Relaxed surfaces of AgAl4O7 (C2/m)

Miller indices refer to the conventional cell with roughly a = 30.4 Å, b = 2.9 Å, c = 5.6 Å, beta = 91.4°. A slab's termination, or an adsorbate's site, needn't be the most stable one. Unless it was free, the lattice is the bulk crystal's, which may come from another functional.

A (100) slab (2 Ag, 8 Al and 14 O atoms), relaxed in PBEsol with the first 7 atoms held:
24
Lattice="2.9258 0 0 0 5.6297 0 0 0 27.7157" pbc="T T F"
Al 1.463 0.915 11.813
O 0 0.942 12.8
O 0 3.707 12.93
Al 1.463 3.737 13.91
Al 0 0.842 14.67
O 1.463 5.295 14.729
O 1.463 2.194 14.837
O 0 0.069 7.215
Ag 1.463 4.742 8.171
Ag 0 1.799 8.287
O 0 3.693 9.054
O 1.463 2.46 10.917
O 1.463 4.993 10.945
Al 0 3.73 11.06
O 0 1.023 16.6
O 0 3.531 16.706
Al 1.463 2.362 16.793
Al 0 5.098 17.485
O 1.463 5.136 18.451
O 1.463 2.27 18.681
Al 0 2.288 19.692
Al 1.463 5.113 20.272
O 0 0.702 20.533
O 0 3.886 20.508

A (11-2) slab (12 Ag, 48 Al and 84 O atoms), relaxed in PBEsol with the first 53 atoms held:
144
Lattice="8.1201 0 0 -1.3887 15.2007 0 0 0 26.9165" pbc="T T F"
Al 2.104 9.677 11.34
Al 6.168 11.772 11.253
Ag 5.855 0.267 11.432
Al 0.097 6.057 11.523
Al 4.152 3.963 11.61
O 2.984 12.696 12.124
Al 1.055 12.564 12.235
O 1.1 14.571 12.193
O 7.035 8.898 12.281
O 1.07 10.701 12.332
O 5.096 10.829 12.29
O -0.877 12.694 12.331
Ag 0.74 0.311 12.445
Al 3.047 6.859 12.445
O 5.039 7.024 12.398
Al 5.165 8.965 12.445
O 3.173 8.799 12.492
O 0.969 3.129 12.559
O 3.117 4.994 12.6
O 7.142 5.122 12.558
O 1.177 6.925 12.609
O 7.112 1.252 12.697
Al 7.157 3.26 12.655
O 5.228 3.127 12.766
Al 4.06 11.861 13.28
Al -0.005 9.766 13.367
Ag 3.746 0.356 13.458
Al 6.109 6.146 13.55
Al 2.044 4.051 13.637
O 0.876 12.785 14.15
O -1.008 14.66 14.22
O 4.927 8.987 14.307
O 2.987 10.918 14.317
Al -1.053 12.653 14.261
O 2.93 7.113 14.425
O 7.082 10.79 14.359
O 5.135 12.783 14.358
Ag 6.752 0.4 14.472
Al 0.939 6.948 14.472
O 1.065 8.888 14.518
Al 3.057 9.054 14.471
O 6.98 3.218 14.585
O 1.008 5.083 14.626
O 5.033 5.211 14.584
O 7.189 7.014 14.636
O 5.004 1.341 14.723
Al 5.048 3.349 14.682
O 3.12 3.216 14.793
Al 1.952 11.95 15.306
Al 6.007 9.855 15.393
Ag 1.638 0.445 15.485
Al 4 6.235 15.576
Al -0.065 4.14 15.663
O 5.219 14.167 7.833
O 4.879 10.54 8.124
Ag 3.554 15.173 8.084
O 1.171 10.548 8.206
O 6.747 5.054 8.294
O 3.014 8.832 8.277
O 3.132 4.831 8.369
Al 4.863 5.133 8.427
O 0.996 6.872 8.387
Al 3.003 10.684 8.44
O 3.321 12.472 8.396
O -1.079 12.641 8.369
O 3.275 1.062 8.525
O 5.023 3.206 8.524
O 7.281 8.564 8.524
Al 5.235 12.378 8.46
Al 7.294 6.753 8.635
O 5.178 6.954 8.565
Al 1.152 8.721 8.572
Al 4.809 8.825 8.674
O 1.36 2.828 8.843
Al 3.175 2.907 8.85
Ag 6.645 14.939 9.103
Al 0.173 11.696 9.171
Al 2.14 5.917 9.374
Al 6.458 3.728 9.477
O 3.212 14.556 10.138
O -0.935 10.742 10.234
Ag 2.81 0.168 10.292
O 3.023 10.71 10.26
O 1.189 12.643 10.313
Al 3.123 12.592 10.295
O 5.038 12.674 10.263
O 5.185 4.906 10.392
O 1.036 5.009 10.444
O 0.967 8.743 10.378
O 5.278 8.694 10.446
Al 7.233 8.926 10.43
O 0.996 0.991 10.542
Al 5.117 6.815 10.542
O 7.056 6.882 10.458
Al 1.127 3.085 10.644
O 3.249 6.734 10.559
O 3.066 2.974 10.68
O 7.347 3.014 10.75
O 6.892 12.896 16.169
Al 4.986 12.819 16.268
O 3.034 12.944 16.263
O 5.102 14.828 16.307
O 0.833 7.212 16.447
Al 1.019 9.081 16.39
O 2.888 9.178 16.365
Al 7.003 7 16.482
O 7.154 9.017 16.464
O 5.085 10.901 16.486
O 0.935 11.014 16.531
Ag 4.694 0.528 16.591
Al 2.956 3.304 16.625
O 4.908 3.3 16.63
O 5.136 7.144 16.587
O 1.009 3.208 16.679
O 3.063 5.195 16.656
O 7.044 5.175 16.703
O 2.911 1.347 16.763
Al -0.328 12.203 17.444
Al 3.986 10.007 17.552
Ag 7.848 0.507 17.679
Al 5.873 4.323 17.758
Al 2.984 13.025 18.093
O 4.784 13.096 18.076
Al 1.02 7.04 18.292
Al 4.677 7.21 18.327
O 0.95 9.017 18.327
Al 6.99 9.152 18.288
O 7.218 7.344 18.406
O 1.127 12.742 18.39
Al 0.765 3.436 18.475
O 2.739 3.406 18.533
Al 2.958 5.213 18.471
O 5.13 8.973 18.531
Al 1.272 10.802 18.477
O 2.974 14.981 18.502
O -0.633 10.886 18.627
O 3.008 11.093 18.568
O 7.005 3.338 18.72
O 4.829 5.435 18.734
O 2.891 7.064 18.657
O 1.115 5.279 18.791
Ag 2.589 0.79 18.906
O 0.797 1.637 19.035
Ag 5.771 1.593 18.972

A (31-2) slab (12 Ag, 48 Al and 84 O atoms), relaxed in PBEsol with the first 54 atoms held:
144
Lattice="8.1201 0 0 -3.4971 15.4234 0 0 0 26.4421" pbc="T T F"
O 1.177 7.819 11.009
Al 4.06 12.8 11.025
O -0.978 6.024 11.195
O 3.117 5.903 11.253
Al -0.005 10.734 11.386
O 0.969 4.049 11.457
Al 7.157 4.191 11.536
O 2.489 0.275 11.589
Ag 0.74 1.241 11.715
O 5.228 4.075 11.663
O 7.112 2.206 11.841
O 0.876 13.83 11.766
Al -1.053 13.714 11.894
Al 6.109 7.17 12.043
O -2.985 13.856 11.972
O -1.038 11.88 12.235
O 2.987 12.002 12.177
Al 2.044 5.105 12.405
O 4.927 10.086 12.421
O 1.065 10.015 12.643
Al 3.057 10.174 12.575
Ag 3.746 1.418 12.714
O 2.93 8.244 12.784
Al 0.939 8.086 12.852
O -0.931 8.173 13.006
Al 1.952 13.154 13.022
O 5.033 6.379 13.192
O 1.008 6.258 13.25
Al -2.113 11.089 13.384
O 6.98 4.403 13.455
Al 5.048 4.546 13.533
O 0.38 0.629 13.586
Ag 6.752 1.595 13.712
O 3.12 4.429 13.661
O 5.004 2.561 13.838
O -1.233 14.185 13.764
Al -3.162 14.068 13.891
Al 4 7.525 14.041
O 3.027 14.21 13.97
O 4.973 12.235 14.232
O 0.879 12.356 14.174
Al -0.065 5.459 14.402
O 2.818 10.44 14.418
O -1.044 10.37 14.64
Al 0.948 10.528 14.572
Ag 1.638 1.772 14.711
Al -1.17 8.44 14.85
O 0.822 8.598 14.781
O 5.08 8.528 15.003
Al -0.157 13.509 15.019
O -1.1 6.612 15.247
O 2.925 6.733 15.189
Al 3.898 11.443 15.381
O 4.872 4.758 15.452
O 3.149 4.776 6.991
O 3.481 15.173 7.428
Ag 5.114 0.476 7.535
O 3.174 1.246 7.736
Ag 0.18 1.318 7.675
O 5.097 2.853 7.671
Al 3.189 3.137 7.704
O 1.3 3.069 7.803
O 4.975 12.921 7.875
O 1.423 13.739 7.936
O -1.467 11.046 8.033
O 3.027 11.35 8.096
Al 3.245 13.453 8.112
Al 4.755 11.006 8.186
Al 2.611 5.713 8.326
Al 6.035 3.984 8.554
O 0.851 9.324 8.551
O 5.094 9.275 8.708
O -1.161 7.585 8.845
Al -0.871 9.447 8.752
Al -1.746 12.562 8.913
O 1.003 5.595 9.049
O 3.344 7.193 8.97
O 5.226 5.452 9.113
Al 5.166 7.409 9.058
Al 1.994 10.421 9.216
O 3.019 3.915 9.463
Al 1.053 3.706 9.57
O 4.557 0.011 9.737
Ag 2.798 0.809 9.655
O -0.82 3.695 9.669
O 1.04 1.766 9.822
Al 0.085 6.84 9.939
Al 1.098 13.536 9.933
O 3.001 13.605 9.908
O -0.835 13.555 9.958
O 0.988 11.598 10.142
O 5.061 11.62 10.052
Al 4.197 4.791 10.474
O -1.17 9.73 10.534
O 3.128 9.671 10.574
Al 5.103 9.796 10.628
Ag 5.792 1.105 10.801
Al 2.988 7.74 10.828
O 4.969 7.864 10.847
O 1.041 4.635 15.495
Al 2.96 4.809 15.498
O 6.429 1.012 15.587
Ag 4.667 1.955 15.785
Al 2.881 14.461 15.805
O -3.258 14.578 15.843
O 0.976 14.578 15.84
O 2.91 2.887 15.909
Al 1.91 7.907 15.961
O -1.173 12.734 16.216
O 2.994 12.645 16.266
Al -1.252 10.915 16.426
Al 5.94 5.788 16.454
O 5.036 10.733 16.548
O 0.62 10.613 16.553
O -1.298 8.905 16.755
Al 4.951 8.734 16.936
Ag 0.02 1.186 17.006
O 3.078 8.773 16.98
Al -2.168 13.911 17.169
Al 0.764 4.553 17.26
O 0.954 7.388 17.332
O -1.009 4.848 17.433
O 4.864 6.875 17.375
O 2.507 5.19 17.472
Al 0.187 8.91 17.721
Al 0.875 14.787 17.655
O 2.761 14.767 17.679
O 4.545 1.374 17.766
O -0.923 14.972 17.852
Ag 2.602 2.049 18.01
O 0.762 2.909 18.015
Ag 6.133 2.975 17.951
Al 3.159 6.761 18.045
Al 3.045 12.965 18.057
O -1.184 11.148 18.303
Al 0.595 11.418 18.279
O 4.906 13.011 18.285
Al 5.073 11.17 18.418
O 1.187 13.051 18.432
O 4.842 9.402 18.688
Al 2.97 9.412 18.809
O 3.228 11.274 18.781
O 1.099 9.806 18.945
O 2.884 7.73 19.442

A (112) slab (12 Ag, 48 Al and 84 O atoms), relaxed in PBEsol with the first 51 atoms held:
144
Lattice="8.1201 0 0 0.7198 15.247 0 0 0 26.3302" pbc="T T F"
Al 2.104 8.795 11.049
Al 6.168 10.883 11.241
O 7.112 0.265 11.273
O 0.969 2.144 11.386
Al 7.157 2.26 11.499
O 5.228 2.114 11.592
O 3.117 3.986 11.675
O 7.142 4.119 11.65
O 5.039 6.025 11.745
Al 3.047 5.855 11.769
O 1.177 5.899 11.941
O 7.035 7.898 11.877
Ag 4.466 14.522 11.909
Al 5.165 7.943 12.049
O 3.173 7.772 12.073
O 5.096 9.811 12.144
O 1.07 9.679 12.168
O 2.984 11.683 12.226
Al 1.055 11.537 12.319
O 7.244 11.654 12.432
O 1.1 13.533 12.545
Al 2.044 2.914 12.577
Al 6.109 5.002 12.769
Ag 7.472 14.432 12.919
Al 8.115 8.614 13.069
O 5.004 0.084 13.294
Al 4.06 10.702 13.261
O 6.98 1.962 13.407
Al 5.048 2.079 13.519
O 3.12 1.933 13.612
O 1.008 3.805 13.695
O 5.033 3.938 13.67
Al 0.939 5.674 13.79
O 2.93 5.844 13.765
O 4.927 7.717 13.898
Ag 2.358 14.341 13.929
O 7.189 5.718 13.961
O 1.065 7.591 14.094
Al 3.057 7.761 14.069
O 7.082 9.497 14.188
O 2.987 9.63 14.164
O 0.876 11.502 14.247
Al 7.067 11.356 14.34
O 5.135 11.473 14.452
Al 8.055 2.733 14.598
O 7.112 13.351 14.565
Al 4 4.821 14.79
Ag 5.363 14.251 14.94
Al 6.007 8.433 15.089
Al 1.952 10.521 15.282
O 3.615 15.15 15.314
O 2.291 1.336 7.179
O 3 4.207 7.451
O 7.093 4.527 7.501
O 5.094 13.479 7.623
Ag 5.137 0.084 7.726
O 1.13 1.712 7.749
O 5.204 2.142 7.673
Al 3.516 2.647 7.848
O 1.032 6.41 7.757
Al 7.259 6.238 7.936
O 5.373 6.576 7.96
O 3.055 8.347 7.955
O 1.219 10.042 8.044
O 4.875 10.095 7.981
O 7.374 8.098 8.135
Ag 3.26 14.177 8.108
Al 1.185 8.166 8.187
Al 4.859 8.287 8.292
Al 3.022 10.139 8.325
O 7.113 12.005 8.346
Ag 8.121 13.786 8.423
Al 6.363 3.288 8.456
Al 2.226 5.321 8.514
Al 5.287 11.836 8.48
O 3.283 11.973 8.501
O 1.563 15.093 8.824
Al 8.309 10.958 9.16
O 2.994 2.265 9.537
O 7.408 2.365 9.58
Al 1.131 2.508 9.589
O 5.184 4.124 9.562
O 1.124 4.313 9.56
Al 5.11 5.993 9.725
O 7.084 6.152 9.827
O 3.257 5.984 9.879
O 0.98 8.002 9.999
Al 7.228 8.117 10.027
O 5.281 7.954 10.065
O 3.023 10.001 10.142
O 7.178 9.975 10.116
O 5.082 11.916 10.308
O 1.167 11.844 10.406
Al 3.149 11.863 10.409
O 3.216 13.774 10.498
Al 4.18 3.093 10.582
Al 8.243 5.171 10.716
Ag 1.432 14.568 10.786
Al 2.925 1.772 15.424
O 4.917 1.755 15.49
O 0.95 1.686 15.559
Al 6.963 5.572 15.679
O 3.058 3.691 15.801
O 0.782 5.73 15.812
O 7.114 3.684 15.911
O 5.163 5.559 15.905
Al 0.884 7.669 15.917
Ag 8.483 13.957 16.035
O 7.104 7.418 16.078
O 2.789 7.355 16.178
Al 4.989 11.269 16.219
O 4.967 9.236 16.266
O 1.027 9.392 16.323
O 6.854 11.177 16.253
O 3.119 11.217 16.475
O 4.983 13.178 16.578
Al 5.839 2.489 16.737
Al 0.837 1.264 17.288
Al 1.813 5.846 17.344
Al 3.918 8.291 17.319
Ag 3.211 13.96 17.37
O 2.535 1.803 17.522
Al 3.027 3.518 17.603
Al 7.775 3.874 17.663
Al 5.002 5.412 17.696
O 7.369 2.135 17.792
O 4.922 3.507 17.845
O 1.274 14.875 17.791
O 6.885 5.419 17.877
O 0.827 7.273 17.904
Al 6.974 7.339 17.927
Al 6.898 10.628 17.936
O 1.281 4.184 17.997
Ag 6.541 13.476 17.969
O 3.306 5.323 18.092
O 5.152 7.202 18.11
Al 1.011 9.278 18.143
O 5.18 11.003 18.189
Al 3.405 11.083 18.29
O 2.838 9.317 18.421
O 7.298 8.959 18.464
O 8.526 10.952 18.645
Ag 0.872 12.95 18.628
O 2.958 12.536 19.089

A (11-1) slab (8 Ag, 32 Al and 56 O atoms), relaxed in PBEsol:
96
Lattice="6.3446 0 0 -1.1026 15.2241 0 0 0 24.5867" pbc="T T F"
O 4.812 5.244 6.157
O -0.015 13.985 7.32
O 1.076 4.982 7.576
O 1.278 8.461 7.616
Al 5.443 5.042 7.766
Al 1.288 6.712 7.829
O -0.582 10.658 7.897
Ag 4.71 15.171 7.995
Al -0.355 12.425 8.138
Ag 1.434 15.127 8.25
O 5.818 3.176 8.375
O -0.435 6.797 8.438
Al -0.423 8.863 8.381
O 4.076 8.935 8.587
O 4.273 12.566 8.644
Al 4.074 10.746 8.784
O 4.159 1.045 8.944
O 4.013 4.802 8.873
Al 1.044 3.832 8.963
O 2.272 10.693 9.096
Al 4.217 2.971 9.255
Al 2.308 8.816 9.253
O 2.179 6.862 9.393
O 2.374 2.945 9.7
O 0.285 12.722 9.784
O 0.411 8.66 10.031
Al 3.511 5.93 10.147
O 0.321 4.903 10.243
O 4.797 14.611 10.195
Al 0.161 6.774 10.27
Al 1.664 11.772 10.367
O 4.663 10.862 10.507
Al 4.755 12.714 10.507
Ag 4.299 0.268 10.894
O 4.819 6.798 10.929
Ag 1.138 0.314 10.981
O 4.598 3.049 11.021
O 2.687 8.918 11.119
O 2.939 12.781 11.108
O 2.751 5.084 11.508
Al 5.973 4.011 11.628
Al 2.787 3.219 11.654
O 0.874 10.898 11.705
O 2.763 1.211 11.772
Al 0.974 9.04 11.828
Al 4.065 9.809 11.768
O 0.775 7.054 12.027
O 0.991 3.085 12.266
O 5.198 12.873 12.321
O 5.414 8.904 12.56
Al 2.124 6.149 12.819
Al 5.216 6.918 12.759
O 3.427 14.747 12.815
O 5.315 5.06 12.881
Al 3.403 12.739 12.932
Al 0.216 11.947 12.959
O 3.438 10.874 13.079
O 3.251 3.177 13.479
O 3.503 7.039 13.468
Ag 6.154 0.42 13.605
O 1.592 12.909 13.566
Ag 2.994 0.466 13.693
O 1.371 9.16 13.658
Al 1.435 3.244 14.08
O 1.527 5.096 14.08
Al 4.526 4.186 14.22
Al -0.316 9.184 14.317
O -0.476 11.055 14.344
O 1.393 1.347 14.392
Al 2.679 10.028 14.44
O 5.779 7.298 14.556
O 5.904 3.236 14.803
O 3.815 13.013 14.887
O 4.01 9.095 15.194
Al 3.881 7.142 15.334
Al 1.973 12.986 15.332
O 3.918 5.265 15.491
Al 5.145 12.126 15.624
O 2.031 14.913 15.642
O 2.176 11.156 15.713
Al 2.116 5.212 15.802
O 1.917 3.392 15.943
O 2.113 7.023 16
O 0.28 9.161 16.149
Al 0.267 7.095 16.206
O 0.372 12.782 16.212
Ag 4.755 0.83 16.336
Al 0.2 3.533 16.449
Ag 1.479 0.787 16.592
O 0.427 5.299 16.69
Al 4.902 9.246 16.757
Al 0.746 10.916 16.821
O 4.911 7.497 16.971
O 5.113 10.976 17.011
O -0.14 1.973 17.267
O 1.377 10.714 18.429

A (31-1) slab (10 Ag, 40 Al and 70 O atoms), relaxed in PBEsol:
120
Lattice="6.3446 0 0 -2.4519 15.6237 0 0 0 27.0031" pbc="T T F"
O 4.167 9.233 7.302
O 1.313 10.567 7.397
O -1.567 14.824 7.692
Al -0.645 9.962 7.799
O 0.248 13.183 7.872
Al 2.524 9.134 8.011
Ag 5.718 0.406 8.125
O 3.881 4.879 8.079
Ag 0.5 15.234 8.093
O -0.404 2.87 8.16
O 2.16 7.31 8.374
Al 1.531 12.062 8.424
Al -1.503 13.152 8.538
Al 0.932 3.786 8.706
O -1.42 11.293 8.715
O 3.978 1.327 8.752
Al 4.24 3.313 8.805
O 0.302 8.922 8.842
O 2.994 13.015 8.899
Al 3.522 6.286 9.05
Al 0.447 7.167 9.234
O 2.394 3.227 9.398
O 0.376 5.294 9.389
O 4.955 7.162 9.701
O 2.708 9.643 9.733
O 0.867 11.506 10.001
Al 4.137 10.576 10.183
O -1.17 13.581 10.278
O 3.344 15.426 10.28
Al 0.969 9.71 10.492
O 4.631 3.644 10.576
O 2.79 5.719 10.63
Ag 4.202 0.845 10.806
O 0.833 7.751 10.945
Al 3.36 13.562 10.87
Ag 1.059 0.855 10.953
Al -0.368 4.741 10.981
Al 0.235 12.775 11.035
O -0.939 9.681 11.127
Al 2.807 3.928 11.194
O 3.438 11.745 11.305
Al -1.117 7.769 11.502
O 1.59 13.805 11.493
O 2.686 1.957 11.551
O 1.01 4.008 11.836
Al 2.215 6.945 11.761
O 5.332 5.974 12.033
O 3.537 7.991 12.218
O 1.32 10.084 12.273
O -0.481 12.101 12.502
O 3.82 14.116 12.659
O 4.527 0.47 12.803
Al 2.71 11.056 12.759
O 3.249 4.272 13.006
Al -0.409 10.293 12.98
O 1.458 6.341 13.229
O -0.572 8.393 13.341
Al 2.046 14.152 13.336
Ag -0.201 1.525 13.502
Ag 2.971 1.525 13.502
Al 4.638 5.281 13.501
Al -1.146 13.393 13.502
Al 1.445 4.523 13.667
O 4.063 10.281 13.662
O 2.033 12.334 13.774
Al 3.9 8.381 14.023
O 0.242 14.402 13.998
O 1.416 2.581 14.2
Al 0.781 7.618 14.245
O -0.328 4.558 14.344
O 3.973 6.573 14.501
O 2.171 8.59 14.73
O -0.046 10.683 14.785
O -1.841 12.701 14.97
Al 1.276 11.73 15.242
O 2.481 14.666 15.167
O 3.257 1.094 15.452
O 1.901 4.869 15.51
Al 4.608 10.906 15.501
O 0.053 6.93 15.698
Al 0.684 14.747 15.809
O 4.43 8.993 15.876
Al 3.257 5.9 15.968
Al 3.859 13.933 16.022
Ag 4.884 2.196 16.05
Al 0.131 5.113 16.133
O 2.658 10.923 16.058
Ag 1.741 2.206 16.197
O 0.701 12.955 16.373
O -1.14 15.03 16.427
Al 2.522 8.965 16.511
O 0.147 3.248 16.723
O 4.661 5.094 16.725
Al -0.646 8.098 16.82
O 2.624 7.169 17.002
O 0.783 9.032 17.27
O -1.464 11.512 17.302
O 3.115 13.38 17.614
O 1.097 15.448 17.605
Al 3.044 11.507 17.769
Al -0.031 12.389 17.953
O 0.498 5.659 18.104
O 3.189 9.752 18.161
Al -0.749 15.361 18.198
O 1.965 1.723 18.251
O 4.912 7.382 18.288
Al 2.559 14.889 18.297
Al 4.994 5.522 18.465
Al 1.96 6.613 18.579
O 1.331 11.365 18.629
O 0.002 0.181 18.843
Ag 0.225 2.645 18.878
Ag 2.991 3.44 18.91
O -0.39 13.795 18.924
Al 0.967 9.54 18.992
O 3.243 5.491 19.131
Al 4.136 8.713 19.204
O 5.058 3.851 19.311
O 2.178 8.108 19.606
O -0.676 9.441 19.701

A (40-1) slab (12 Ag, 48 Al and 84 O atoms), relaxed in PBEsol:
144
Lattice="5.8517 0 0 1.4629 18.6216 0 0 0 28.1733" pbc="T T F"
Ag 1.641 0.348 7.341
O 1.382 12.29 7.823
O 4.31 12.295 7.825
O 2.956 4.84 7.963
O 5.893 4.845 7.961
Al 2.847 11.486 8.327
Al 5.771 11.484 8.328
O 1.467 7.276 8.435
O 4.392 7.273 8.434
O 2.792 14.657 8.43
O 5.721 14.67 8.436
O 3.283 0.039 8.501
Al 4.427 4.109 8.538
O 5.825 9.749 8.466
O 2.901 9.751 8.467
O 1.463 18.569 8.532
Al 1.497 4.098 8.553
Ag 2.215 16.641 8.639
Ag 5.228 16.687 8.592
O 1.534 2.332 8.714
O 4.467 2.386 8.793
Al 2.931 6.435 9.119
Al 5.859 6.436 9.119
Al 1.339 13.765 9.108
Al 4.267 13.777 9.108
Al 1.444 8.881 9.304
Al 4.37 8.88 9.305
Al 5.892 1.504 9.749
Al 3.039 1.528 9.763
O 2.874 12.594 9.953
O 5.802 12.595 9.953
O 1.51 5.312 10.07
O 4.436 5.309 10.067
O 2.932 7.961 10.401
O 5.858 7.961 10.401
O 1.447 10.389 10.533
O 4.374 10.39 10.533
O 1.4 15.126 10.483
O 4.321 15.129 10.483
O 1.537 0.824 10.731
O 4.459 0.836 10.79
O 2.97 3.187 10.821
O 5.927 3.184 10.823
Al 2.911 11.175 11.109
Al 5.837 11.175 11.111
Al 1.52 4.029 11.343
Al 4.448 4.003 11.318
Ag 2.871 15.383 11.801
Ag 5.795 15.387 11.797
Al 2.935 7.935 12.179
Al 5.862 7.932 12.18
Al 1.482 0.778 12.495
Al 4.406 0.783 12.54
O 1.473 8.763 12.719
O 4.4 8.762 12.719
O 2.923 6.322 12.94
O 5.852 6.315 12.93
O 2.937 11.155 12.856
O 5.863 11.151 12.859
O 2.935 1.626 13.076
O 5.876 1.624 13.074
O 1.477 4.01 13.132
O 4.397 4.004 13.116
O 1.414 15.562 13.172
O 4.341 15.562 13.173
O 2.912 17.822 13.295
O 5.838 17.82 13.309
Al 1.476 10.297 13.834
Al 4.404 10.297 13.834
Al 1.457 5.738 13.994
Al 4.387 5.734 13.987
Ag 1.463 13.734 14.087
Ag 4.389 13.734 14.087
Al 2.928 3.113 14.187
Al 5.857 3.109 14.179
Al 1.45 17.171 14.339
Al 4.374 17.172 14.339
O 2.94 9.649 14.865
O 5.865 9.647 14.879
O 5.838 4.837 15.041
O 1.512 11.907 15.001
O 4.436 11.906 15.001
O 2.918 4.843 15.058
O 1.438 7.223 15.099
O 4.38 7.221 15.098
O 1.463 2.532 15.243
O 4.392 2.525 15.233
O 2.915 16.317 15.314
O 5.841 16.314 15.317
O 2.915 0.085 15.454
O 5.842 0.084 15.454
Al 2.909 8.064 15.633
Al 5.833 8.069 15.678
Al 1.453 0.915 15.993
Al 4.379 0.912 15.994
Ag 2.982 12.082 16.376
Ag 5.907 12.086 16.373
Al 5.795 4.818 16.831
Al 2.866 4.844 16.855
Al 2.94 16.294 17.062
Al 5.866 16.293 17.064
O 1.388 5.663 17.35
O 4.345 5.66 17.353
O 2.855 8.011 17.383
O 5.778 8.023 17.442
O 1.479 17.079 17.64
O 4.403 17.078 17.641
O 1.526 12.342 17.69
O 4.457 12.34 17.69
O 1.457 0.886 17.772
O 4.382 0.886 17.772
O 2.879 3.539 18.106
O 5.805 3.535 18.104
O 2.976 14.873 18.22
O 5.904 14.875 18.221
Al 1.422 7.343 18.425
Al 4.275 7.319 18.41
Al 1.482 18.587 18.869
Al 4.407 18.589 18.869
Al 1.456 2.411 19.054
Al 4.383 2.412 19.055
Al 1.587 13.704 19.066
Al 4.511 13.692 19.065
O 2.848 6.461 19.381
O 5.781 6.515 19.459
Ag 6.562 10.827 19.535
Al 2.888 4.738 19.635
Al 5.818 4.75 19.62
O 1.463 8.9 19.641
Ag 3.549 10.782 19.581
O 2.923 1.574 19.739
O 5.848 1.571 19.739
O 4.032 8.808 19.673
O 3.056 12.799 19.738
O 5.986 12.812 19.743
O 2.953 17.72 19.708
O 5.877 17.718 19.707
Al 3.006 15.985 19.846
Al 5.93 15.982 19.846
O 1.422 4.002 20.213
O 4.359 4.007 20.21
O 4.468 15.174 20.349
O 1.544 15.179 20.351
Ag 5.674 8.499 20.832

A (111) slab (8 Ag, 32 Al and 56 O atoms), relaxed in PBEsol:
96
Lattice="6.3446 0 0 0.2466 15.262 0 0 0 25.8569" pbc="T T F"
O 1.779 12.076 7.529
O 5.922 10.589 7.59
O 6.205 13.948 7.903
O 3.641 9.117 7.971
Al 3.004 10.967 8.126
Al 6.447 12.157 8.204
O 2.212 6.55 8.617
Al 5.342 9.314 8.632
O 4.316 11.984 8.764
Ag 4.654 14.899 8.763
O 0.08 4.55 8.874
O 0.304 8.046 8.87
Ag 1.408 14.812 8.877
Al 2.208 8.4 8.95
Al 0.362 6.232 9.248
Al 3.476 5.63 9.336
O 1.886 10.147 9.255
O 4.578 2.306 9.576
O 2.757 0.448 9.808
O 4.885 6.399 9.94
Al 6.006 3.271 9.992
O 0.207 12.095 10.071
O 2.793 4.3 10.216
Al 2.944 2.326 10.313
O 4.849 9.891 10.285
Al 4.751 11.815 10.606
O 1.089 2.387 10.735
Al 1.502 11.062 10.664
O 4.735 13.767 10.717
O 2.614 8.126 10.759
O 0.807 6.248 11.133
O 2.972 11.763 11.321
O 5.365 4.129 11.495
Al 4.099 8.848 11.471
Ag 3.175 14.589 11.562
Ag 6.374 14.58 11.591
Al 2.089 5.065 11.678
Al 5.275 5.949 11.75
Al 1.032 8.08 11.716
O 0.816 9.872 11.784
O 3.246 2.169 12.091
O 5.457 7.833 12.153
O 3.486 5.918 12.384
O 1.388 0.185 12.532
O 5.168 11.672 12.501
Al 1.418 2.173 12.697
Al 4.712 2.986 12.679
O 1.397 4.082 12.929
O 3.443 9.628 12.928
Al 6.473 10.724 13.178
Al 3.423 11.537 13.16
O 3.452 13.525 13.325
O 6.017 2.039 13.356
O 1.354 7.792 13.473
O 5.728 5.877 13.704
O 1.594 11.541 13.765
O 4.024 3.839 14.073
Al 3.808 5.63 14.141
Al 5.91 7.761 14.107
Al 2.751 8.645 14.179
Ag 1.912 14.383 14.295
Ag 5.057 14.392 14.266
Al 0.741 4.862 14.386
O 5.82 9.581 14.362
O 1.869 1.947 14.536
O 4.033 7.462 14.723
O 2.227 5.584 15.098
O 3.751 11.323 15.122
O 0.352 15.205 15.14
Al 3.338 2.648 15.193
Al 0.09 1.896 15.251
Al 1.896 11.384 15.544
O 6.336 3.819 15.572
O 2.047 9.41 15.641
O 4.633 1.615 15.785
O 6.3 7.312 15.917
Al 5.179 10.44 15.865
O 2.083 13.262 16.049
O 0.262 11.404 16.281
Al 1.365 8.08 16.521
O 2.954 3.563 16.602
Al 4.478 7.478 16.609
Al 2.632 5.31 16.906
O 4.537 5.664 16.986
O 4.76 9.16 16.983
Ag 3.679 14.16 16.98
O 0.525 1.726 17.093
Ag 0.433 14.073 17.093
Al 5.843 4.396 17.225
O 2.628 7.16 17.24
Al 4.738 1.553 17.653
Al 1.836 2.743 17.731
O 1.2 4.593 17.886
O 5.226 15.024 17.953
O 3.061 1.635 18.328
O 5.263 3.121 18.267
